Relaxed surfaces of ThRhAl (P-62m)

Miller indices refer to the conventional cell with roughly a = 7.2 Å, c = 4.1 Å. A slab's termination, or an adsorbate's site, needn't be the most stable one. Unless it was free, the lattice is the bulk crystal's, which may come from another functional.

A (0001) slab (6 Al, 6 Rh and 6 Th atoms), relaxed in RPBE with the first 9 atoms held:
18
Lattice="7.2338 0 0 -3.6169 6.2646 0 0 0 21.9076" pbc="T T F"
Al 1.659 0 9.906
Al -0.83 1.437 9.906
Rh 3.617 2.088 9.906
Rh 0 4.176 9.906
Al 2.787 4.828 9.906
Rh 0 0 12.002
Th 4.208 0 12.002
Th 1.513 2.62 12.002
Th -2.104 3.644 12.002
Rh 0 0 7.974
Th 4.264 0 7.976
Th 1.485 2.572 7.976
Th -2.132 3.693 7.976
Al 1.807 0 14.048
Al -0.903 1.565 14.048
Rh 3.617 2.088 13.956
Rh 0 4.176 13.956
Al 2.714 4.7 14.048

A (0001) slab (6 Al, 6 Rh and 6 Th atoms), relaxed in RPBE with the first 9 atoms held:
18
Lattice="7.2338 0 0 -3.6169 6.2646 0 0 0 21.9076" pbc="T T F"
Rh 0 0 6.724
Th 4.264 0 6.726
Th 1.485 2.572 6.726
Th -2.132 3.693 6.726
Al 1.659 0 8.656
Al -0.83 1.437 8.656
Rh 3.617 2.088 8.656
Rh 0 4.176 8.656
Al 2.787 4.828 8.656
Th 4.243 0 10.768
Th 1.495 2.59 10.768
Th -2.122 3.675 10.768
Rh 0 0 10.921
Rh 3.617 2.088 12.73
Rh 0 4.176 12.73
Al 1.873 0 12.817
Al -0.936 1.622 12.817
Al 2.68 4.643 12.817

A (0001) slab (6 Al, 6 Rh and 6 Th atoms), relaxed in RPBE with the first 9 atoms held:
18
Lattice="7.2338 0 0 -3.6169 6.2646 0 0 0 21.9076" pbc="T T F"
Al 1.807 0 6.609
Al -0.903 1.565 6.609
Al 2.714 4.7 6.609
Rh 3.617 2.088 6.702
Rh 0 4.176 6.702
Rh 0 0 8.656
Th 4.208 0 8.656
Th 1.513 2.62 8.656
Th -2.104 3.644 8.656
Al 1.691 0 10.73
Al -0.846 1.465 10.73
Al 2.771 4.8 10.73
Rh 3.617 2.088 10.923
Rh 0 4.176 10.923
Rh 0 0 12.654
Th 4.291 0 12.741
Th 1.471 2.549 12.741
Th -2.145 3.716 12.741

A (0001) slab with CO added as an adsorbate (6 Al, 1 C, 1 O, 6 Rh and 6 Th atoms), relaxed in RPBE with the first 9 atoms held:
20
Lattice="7.2338 0 0 -3.6169 6.2646 0 0 0 21.9076" pbc="T T F"
Al 1.807 0 6.609
Al -0.903 1.565 6.609
Al 2.714 4.7 6.609
Rh 3.617 2.088 6.702
Rh 0 4.176 6.702
Rh 0 0 8.656
Th 4.208 0 8.656
Th 1.513 2.62 8.656
Th -2.104 3.644 8.656
Al -0.841 1.462 10.724
Al -1.913 6.246 10.738
Rh 3.593 2.09 10.833
Al 2.773 4.81 10.751
Rh 0.019 4.14 10.922
Rh -3.543 6.245 12.71
Th 4.321 0.141 12.778
Th 1.429 2.572 12.806
Th 5.116 3.655 12.811
C 6.161 1.469 13.687
O -0.468 2.585 14.253
